Relaxed structures from a DFT study of one CH4 molecule in hydrogenated amorphous carbon (a-C:H) with 36% H (modelled as C96H54)

They can include metastable forms, forms that only their symmetry keeps from distorting, and reference structures, such as a clean host or a free molecule. Many lattices were held, and may come from another functional. Learned potentials proposed many of the starting structures, and made any amorphous part.

A cell of the film with one added CH4 (97 C and 58 H atoms), relaxed in r2SCAN+rVV10:
155
Lattice="10.5787 -0.1327 0.0461 -0.1333 10.3757 0.0288 0.0463 0.0286 10.0844" pbc="T T T"
C 0.511 3.86 0.121
C 8.878 4.681 0.08
C 3.789 1.168 0.18
C 4.14 6.943 0.171
H 6.528 7.839 0.314
H 5.711 3.554 0.433
H 5.045 6.362 0.37
C 10.366 1.007 0.49
C 3.035 3.515 0.516
C 1.628 6.79 0.457
C 8.668 9.325 0.52
C 8.139 2.477 0.632
C 1.593 3.015 0.646
C 2.941 6.038 0.622
C 0.144 6.362 0.624
H 5.753 0.598 0.767
C 1.369 1.67 0.774
C 7.778 3.938 0.819
C 10.236 4.789 0.807
C 2.638 0.863 0.924
H 7.282 1.844 0.881
C 4.19 8.298 0.904
C 2.757 8.814 0.916
C 9.772 10.008 0.94
H 8.506 8.384 1.042
H 0.763 8.557 1.048
C 9.384 1.918 1.353
C 1.623 7.969 1.378
H 4.61 4.483 1.644
H 3.125 5.778 1.646
H 10.325 6.704 1.575
H 9.953 2.708 1.828
H 7.62 4.291 1.847
H 10.28 9.618 1.817
C 2.555 10.027 1.753
H 4.561 2.759 1.871
C 3.934 3.655 1.863
H 10.109 4.584 1.88
H 4.678 8.266 1.884
H 9.033 1.3 2.187
H 9.163 8.395 2.665
H 1.319 5.431 2.821
H 6.579 1.84 2.932
C 1.38 7.685 2.875
H 0.318 7.806 3.062
C 2.378 9.915 3.097
C 1.828 6.324 3.174
C 3.556 3.801 3.332
H 6.674 7.959 3.273
H 5.37 0.622 3.439
H 7.471 6.392 3.362
H 2.361 0.459 3.635
C 8.789 8.096 3.627
C 6.254 1.189 3.747
C 3.015 6.275 3.774
C 7.474 7.407 3.793
H 3.65 2.866 3.888
H 4.317 8.047 3.903
C 2.157 8.589 3.855
H 7.067 0.51 4.018
C 3.5 4.908 4.103
C 3.381 7.683 4.346
H 9.643 5.437 4.384
H 9.957 2.859 4.457
H 5.998 1.812 4.607
H 5.293 6.069 4.561
H 8.241 3.156 4.697
C 9.378 8.397 4.786
C 9.236 3.334 5.139
H 5.72 8.879 5.079
C -0.079 9.434 5.062
C 1.337 8.904 5.196
C 9.466 4.831 5.273
H 1.646 5.396 5.32
C 7.276 7.39 5.324
H 0.698 6.871 5.433
C 3.713 4.974 5.595
C 5.016 5.886 5.605
H 7.21 6.357 5.652
C 10.232 0.02 5.804
C 3.58 7.781 5.948
C 6.078 8.189 5.854
H 5.806 5.258 5.997
C 8.54 7.971 5.95
C 2.231 9.812 5.986
H 4.668 3.028 6.054
C 2.375 5.505 6.112
C 1.123 7.59 6.134
C 0.631 1.143 6.185
C 1.935 0.77 6.27
C 4.969 7.233 6.329
C 8.872 0.115 6.375
C 3.374 9.205 6.403
H 5.742 0.49 6.509
H 0.916 3.244 6.462
C 4.087 3.849 6.465
C 9.334 5.349 6.508
H 2.664 1.495 6.63
C 9.342 2.772 6.575
H 6.885 3.834 6.584
C 2.468 6.924 6.634
C 8.035 9.32 6.617
H 7.467 1.671 6.756
C 0.216 2.47 6.805
H 1.978 4.877 6.909
C 9.295 6.904 6.887
C 8.512 1.481 6.99
C 6.583 9.034 7.082
H 5.874 2.253 7.169
C 0.05 7.767 7.213
H 10.36 8.696 7.316
C 8.874 4.116 7.425
C 5.59 10.202 7.411
C 7.345 4.154 7.523
C 4.122 9.755 7.572
H 7.052 5.192 7.686
H 3.742 0.312 7.808
C 3.92 3.979 7.807
H 8.73 6.883 7.807
C 5.313 7.062 7.869
H 5.595 6.021 8.033
C 2.873 6.664 8.184
C 6.485 8.003 8.243
C 5.797 2.241 8.253
C 0.418 2.292 8.31
H 7.391 7.409 8.26
H 1.467 2.039 8.485
H 10.425 0.075 8.611
C 8.619 1.339 8.571
C 4.47 2.872 8.615
C 3.208 5.084 8.553
C 0.472 7.401 8.581
C 6.044 0.752 8.672
C 6.923 3.264 8.726
C 4.123 7.352 8.706
C 3.919 8.86 8.805
C 9.228 3.829 8.896
C 7.513 0.423 9.022
C 10.124 1.057 8.996
C 0.018 3.489 9.058
C 1.846 7.402 9.112
H 1.864 9.68 9.126
C 8.256 2.634 9.191
C 2.515 8.857 9.436
H 9.131 7.101 9.472
C 10.186 6.926 9.569
C 6.393 8.66 9.659
C 3.829 2.526 9.757
H 6.293 5.099 9.802
C 7.558 9.66 9.754
C 3.069 4.863 9.878
H 8.503 5.676 9.926
C 4.928 9.221 9.934
C 5.14 0.367 10.008
C 6.583 4.066 10.014
